Relaxed surfaces of Ga4Ti4Ta3NbO24 (Pm)

Miller indices refer to the conventional cell with roughly a = 6.5 Å, b = 6.5 Å, c = 9.0 Å, beta = 90.0°. A slab's termination, or an adsorbate's site, needn't be the most stable one. Unless it was free, the lattice is the bulk crystal's, which may come from another functional.

A (100) slab (8 Ga, 2 Nb, 48 O, 6 Ta and 8 Ti atoms), relaxed in r2SCAN+rVV10 with the first 30 atoms held:
72
Lattice="6.514 0 0 0 8.9852 0 0 0 28.7174" pbc="T T F"
Ti 0 1.507 12.595
Ga 3.257 -0.001 12.716
O 1.96 1.506 12.717
O 4.554 1.506 12.717
Ga 0 4.486 12.712
O 1.981 4.506 12.719
O 4.533 4.506 12.719
Ti 3.257 6 12.667
O 1.985 7.48 12.746
O 4.529 7.48 12.746
Ta 3.257 2.999 12.776
Nb 0 7.499 12.911
O 0 0.048 14.029
O 0 2.993 13.987
O 0 5.967 14.028
O 3.257 0.03 14.712
O 3.257 2.99 14.73
O 3.257 5.986 14.695
Ta 0 3.006 15.915
Ta 3.257 7.496 15.918
Ga 0 0.002 16.043
O 1.296 1.508 16.014
O 5.218 1.508 16.014
O 1.277 4.509 16.009
Ga 3.257 4.493 16.005
O 5.237 4.509 16.009
O 1.269 7.483 15.983
O 5.245 7.483 15.983
Ti 3.257 1.511 16.077
Ti 0 6.002 16.132
O 0 2.965 7.335
O 3.257 0.028 8.222
O 3.257 5.835 8.184
Ta 0 2.946 9.053
Ta 3.257 7.385 9.159
O 1.232 7.438 9.31
O 5.282 7.438 9.31
O 1.305 1.424 9.377
O 5.209 1.424 9.377
O 1.273 4.514 9.389
O 5.241 4.514 9.389
Ti 3.257 1.26 9.618
Ga 3.257 4.58 9.624
Ga 0 8.936 9.599
Ti 0 5.924 9.667
O 3.257 2.984 10.614
O 3.257 6.077 10.79
O 3.257 8.883 10.76
O 0 2.948 11.491
O 0 5.992 11.455
O 0 8.935 11.476
O 3.257 2.943 17.234
O 3.257 5.994 17.299
O 3.257 8.94 17.278
O 0 6.073 17.974
O 0 8.893 17.994
O 0 2.985 18.152
Ti 0 1.284 19.106
Ga 0 4.581 19.13
Ti 3.257 5.929 19.101
Ga 3.257 8.944 19.153
O 1.949 1.421 19.374
O 4.565 1.421 19.374
O 1.982 4.526 19.365
O 4.532 4.526 19.365
O 2.031 7.44 19.448
O 4.483 7.44 19.448
Nb 0 7.406 19.644
Ta 3.257 2.944 19.668
O 0 0.038 20.542
O 0 5.847 20.581
O 3.257 2.97 21.387

A (100) slab (8 Ga, 2 Nb, 48 O, 6 Ta and 8 Ti atoms), relaxed in r2SCAN+rVV10 with the first 30 atoms held:
72
Lattice="6.514 0 0 0 8.9852 0 0 0 27.3077" pbc="T T F"
Ti 0 1.507 11.887
Ga 3.257 -0.001 12.008
O 1.96 1.506 12.009
O 4.554 1.506 12.009
Ga 0 4.486 12.004
O 1.981 4.506 12.011
O 4.533 4.506 12.011
Ti 3.257 6 11.959
O 1.985 7.48 12.038
O 4.529 7.48 12.038
Ta 3.257 2.999 12.068
Nb 0 7.499 12.203
O 0 0.048 13.32
O 0 2.993 13.279
O 0 5.967 13.32
O 3.257 0.03 14.004
O 3.257 2.99 14.022
O 3.257 5.986 13.987
Ta 0 3.006 15.207
Ta 3.257 7.496 15.21
Ga 0 0.002 15.335
O 1.296 1.508 15.306
O 5.218 1.508 15.306
O 1.277 4.509 15.301
Ga 3.257 4.493 15.297
O 5.237 4.509 15.301
O 1.269 7.483 15.275
O 5.245 7.483 15.275
Ti 3.257 1.511 15.369
Ti 0 6.002 15.424
O 3.257 0.061 7.444
O 3.257 3.003 7.53
O 3.257 6.019 7.563
Ti 3.257 1.59 8.537
O 1.218 1.522 8.566
O 5.296 1.522 8.566
O 1.222 4.525 8.591
O 5.292 4.525 8.591
O 1.21 7.511 8.616
O 5.305 7.511 8.616
Ta 3.257 7.566 8.583
Ga 3.257 4.512 8.686
Ta 0 3.031 8.833
Ga 0 0.01 8.868
Ti 0 6.051 8.926
O 3.257 3.017 10.078
O 3.257 6.007 10.112
O 3.257 8.958 10.055
O 0 3.031 10.693
O 0 5.99 10.713
O 0 0.025 10.763
O 3.257 0.024 16.567
O 3.257 3.034 16.612
O 3.257 6.001 16.622
O 0 3.015 17.245
O 0 5.985 17.232
O 0 8.956 17.288
Ti 3.257 6.063 18.428
Ga 3.257 0.027 18.46
Ta 3.257 3.04 18.464
Ga 0 4.525 18.625
O 2.035 4.537 18.74
O 4.479 4.537 18.74
O 2.056 7.52 18.726
O 4.458 7.52 18.726
O 2.038 1.537 18.762
O 4.476 1.537 18.762
Ti 0 1.639 18.763
Nb 0 7.613 18.8
O 0 3.029 19.797
O 0 6.045 19.762
O 0 0.097 19.905

A (010) slab (8 Ga, 2 Nb, 48 O, 6 Ta and 8 Ti atoms), relaxed in r2SCAN+rVV10 with the first 30 atoms held:
72
Lattice="6.5372 0 0 -0.0047 8.9852 0 0 0 27.2638" pbc="T T F"
O 0.373 0.004 12.004
Ga 4.949 0.001 12.004
Nb 1.816 1.488 12.004
O 0.347 2.981 12.004
O 2.932 3.02 12.004
Ti 5.037 2.986 12.004
Ga 1.616 4.5 12.004
O 0.338 5.994 12.004
O 2.89 5.994 12.004
Ta 4.817 5.982 12.004
Ti 1.497 7.479 12.004
O 2.93 8.939 12.004
O 4.888 1.505 13.273
O 4.913 4.479 13.281
O 4.916 7.479 13.3
O 1.651 1.506 13.989
O 1.623 4.48 13.985
O 1.619 7.48 13.964
Ga 1.622 0.002 15.261
O 6.178 0.001 15.261
Ta 4.823 1.492 15.261
Ti 1.572 2.986 15.261
O 3.599 3.001 15.261
O 6.2 2.974 15.261
Ga 4.908 4.494 15.261
Ta 1.679 5.987 15.261
O 3.633 5.997 15.261
O 6.185 5.996 15.261
Ti 4.979 7.477 15.261
O 3.613 8.957 15.261
O 1.634 4.458 7.437
O 1.647 1.499 7.532
O 1.624 7.47 7.538
Ti 1.619 2.936 8.51
O 3.678 2.993 8.548
O 6.124 2.963 8.553
Ta 1.649 5.945 8.59
O 3.695 5.987 8.598
O 6.114 5.976 8.578
O 3.679 8.949 8.567
O 6.12 8.982 8.577
Ga 1.625 8.965 8.674
Ga 4.91 4.484 8.837
Ta 4.869 1.483 8.857
Ti 4.932 7.45 8.853
O 1.621 4.519 10.037
O 1.666 1.479 10.062
O 1.613 7.477 10.095
O 4.882 1.476 10.707
O 4.91 4.465 10.729
O 4.917 7.501 10.671
O 1.623 4.467 16.534
O 1.684 1.478 16.564
O 1.603 7.504 16.591
O 4.855 1.478 17.216
O 4.914 4.517 17.227
O 4.925 7.477 17.166
Nb 1.81 1.487 18.414
Ga 1.596 4.491 18.427
Ti 1.512 7.46 18.41
Ga 4.944 8.971 18.59
O 0.429 0.033 18.674
O 0.44 2.936 18.725
O 2.873 3.041 18.701
Ta 4.825 5.944 18.672
O 0.391 5.969 18.667
O 2.811 5.995 18.68
O 2.852 8.898 18.707
Ti 4.986 2.934 18.755
O 4.854 1.502 19.737
O 4.935 7.473 19.718
O 4.915 4.458 19.824

A (110) slab (12 Ga, 3 Nb, 72 O, 9 Ta and 12 Ti atoms), relaxed in r2SCAN+rVV10 with the first 36 atoms held:
108
Lattice="8.9852 0 0 0.0034 9.2286 0 0 0 28.2801" pbc="T T F"
O 4.479 0.248 12.095
O 7.48 0.231 12.085
O 1.505 0.272 12.082
O 1.508 4.862 12.102
O 4.482 4.878 12.081
O 7.483 4.864 12.064
Ta 5.983 1.216 12.933
Ti 2.988 5.815 12.948
Ga 0.002 1.125 13.023
Ta 5.99 5.738 13.025
Ga 0.004 5.781 12.983
Ti 2.987 1.062 13.087
O 1.505 2.063 13.88
O 4.479 2.05 13.904
O 7.48 2.06 13.921
O 1.508 6.658 13.904
O 4.482 6.679 13.888
O 7.483 6.696 13.902
O 3.002 4.379 14.379
O 5.999 4.354 14.404
O 8.959 4.367 14.391
O 0.008 8.964 14.408
O 2.984 8.982 14.39
O 5.997 8.987 14.385
Ta 1.493 3.513 15.242
Ti 7.482 8.165 15.204
Ga 4.495 3.451 15.304
Ga 4.502 8.082 15.287
Ti 7.477 3.4 15.355
Nb 1.49 7.941 15.427
O 2.974 2.537 16.215
O 5.997 2.546 16.205
O 0.001 2.553 16.198
O 3.022 7.15 16.216
O 5.996 7.179 16.187
O 8.94 7.15 16.216
O 1.535 0.541 7.436
O 4.484 0.498 7.39
O 7.48 0.648 7.397
O 1.548 5.121 7.432
O 4.489 5.132 7.383
O 7.498 5.285 7.4
Ti 2.961 1.032 8.335
Ga 0.008 1.117 8.395
Ta 5.971 1.06 8.428
Ti 2.955 5.626 8.352
Ga 0.037 5.703 8.399
Ta 5.972 5.696 8.411
O 4.527 2.264 9.149
O 1.463 2.229 9.19
O 7.451 2.273 9.23
O 1.474 6.845 9.168
O 4.528 6.876 9.169
O 7.455 6.893 9.248
O 8.981 4.448 9.839
O 2.991 4.452 9.775
O 6.003 4.458 9.791
O 2.997 9.077 9.771
O 5.997 9.068 9.821
O 8.964 9.073 9.833
Ga 4.511 3.455 10.645
Ti 7.569 3.474 10.644
Ta 1.473 8.108 10.628
Nb 1.544 3.376 10.731
Ga 4.498 8.045 10.674
Ti 7.484 7.999 10.723
O 3.026 2.542 11.571
O 6.001 2.592 11.57
O 8.968 2.553 11.574
O 0.012 7.173 11.57
O 2.976 7.169 11.571
O 5.994 7.183 11.591
O 1.505 0.239 16.721
O 4.485 0.237 16.722
O 7.477 0.237 16.718
O 4.493 4.844 16.73
O 7.485 4.831 16.733
O 1.507 4.882 16.718
Ga 0.004 1.118 17.615
Ti 3.007 1.124 17.573
Ta 5.98 1.116 17.644
Ti 3.028 5.655 17.647
Ta 5.998 5.798 17.591
Ga 0.001 5.693 17.658
O 1.492 2.134 18.494
O 4.48 2.129 18.453
O 7.471 2.137 18.518
O 1.508 6.734 18.481
O 4.471 6.742 18.457
O 7.493 6.749 18.528
O 2.955 9.189 19.048
O 2.994 4.547 19.079
O 5.971 4.533 19.095
O 5.961 9.125 19.125
O 0.029 9.168 19.121
O 0.025 4.539 19.165
Nb 1.444 3.309 19.929
Ti 7.415 3.332 19.934
Ga 4.509 3.423 19.864
Ta 1.488 7.985 19.854
Ga 4.511 8.005 19.897
Ti 7.458 7.928 19.963
O 6.006 2.831 20.853
O 8.941 2.768 20.922
O 2.985 2.935 20.888
O 0.006 7.433 20.909
O 6.036 7.425 20.863
O 2.993 7.563 20.892

A (111) slab (12 Ga, 3 Nb, 72 O, 9 Ta and 12 Ti atoms), relaxed in r2SCAN+rVV10 with the first 36 atoms held:
108
Lattice="9.2286 0 0 4.5946 10.1023 0 0 0 26.1233" pbc="T T F"
Ti 3.412 3.203 11.647
O 4.349 4.928 11.558
O 8.979 4.921 11.571
Ti 5.658 8.278 11.602
O 4.859 9.986 11.584
O 9.456 9.965 11.554
Ti 10.424 8.207 11.735
O 2.57 1.449 11.822
O 7.165 1.459 11.8
Ti 8.166 3.14 11.771
O 6.645 6.508 11.798
O 11.278 6.501 11.815
O 9.474 2.54 12.928
O 4.849 2.562 12.927
O 4.361 7.605 12.914
O 8.995 7.595 12.933
Ta 5.715 0.826 13.005
Ta 8.01 5.876 13.002
Ta 3.488 5.838 13.086
Nb 1.287 0.737 13.168
O 2.548 4.102 13.166
O 7.177 4.094 13.18
O 6.673 9.114 13.169
O 11.27 9.164 13.175
O 4.358 0.172 14.305
O 8.997 0.164 14.323
O 4.872 5.217 14.318
O 9.468 5.222 14.3
Ga 5.776 3.468 14.432
Ga 10.373 3.481 14.419
Ga 12.673 8.526 14.419
O 6.691 1.699 14.548
O 11.759 6.765 14.549
Ga 8.1 8.506 14.455
O 2.077 1.74 14.569
O 7.166 6.756 14.565
O 9.851 1.638 7.425
O 5.179 1.718 7.394
O 6.863 3.839 7.43
O 4.017 6.801 7.388
O 6.99 8.894 7.442
O 2.288 3.818 7.474
O 8.595 6.625 7.49
O 11.493 8.868 7.473
Ti 5.909 0.153 8.034
Ti 3.29 5.213 7.983
Ti 1.379 0.089 8.103
Ti 7.809 5.09 8.243
Nb 5.733 2.89 8.812
Ta 10.385 2.859 8.803
Ta 8.082 7.89 8.809
Ta 12.631 7.956 8.802
O 4.711 4.615 8.894
O 9.403 4.559 8.929
O 4.446 9.627 8.902
O 9.072 9.643 8.92
O 6.865 1.248 9.141
O 11.569 6.283 9.134
O 2.319 1.275 9.161
O 6.845 6.393 9.16
O 6.879 3.957 10.101
O 9.076 2.248 10.158
O 4.481 2.3 10.179
O 4.709 7.337 10.188
O 9.369 7.307 10.161
O 6.985 8.928 10.221
O 2.172 3.827 10.305
O 11.641 8.9 10.292
Ga 3.487 0.473 10.448
Ga 8.121 0.514 10.443
Ga 5.69 5.568 10.431
Ga 10.341 5.55 10.436
O 4.419 2.768 15.713
O 9.032 2.787 15.718
O 4.813 7.825 15.711
O 9.425 7.827 15.74
Ti 7.989 1.017 15.793
Ti 5.849 6.083 15.831
Ti 10.389 6.081 15.765
Ti 3.461 1.021 15.85
O 2.14 4.406 15.896
O 6.752 4.406 15.899
O 7.078 9.465 15.879
O 11.698 9.455 15.899
O 4.692 0.298 17.004
O 9.294 0.31 16.98
O 4.557 5.358 16.984
O 9.169 5.36 16.995
O 2.48 2.007 17.195
O 7.092 2.007 17.212
O 6.758 7.077 17.216
O 11.363 7.051 17.196
Ta 3.494 3.691 17.352
Ta 8.15 3.66 17.358
Ta 5.691 8.738 17.352
Nb 10.342 8.689 17.418
Ga 1.067 1.352 18.194
Ga 5.673 1.375 18.204
Ga 3.551 6.408 18.192
Ga 8.158 6.39 18.215
O 4.688 2.807 18.558
O 9.333 2.797 18.573
O 9.142 7.828 18.599
O 4.51 7.858 18.561
O 2.808 4.817 18.707
O 7.426 4.794 18.703
O 6.41 9.863 18.698
O 10.999 9.869 18.719
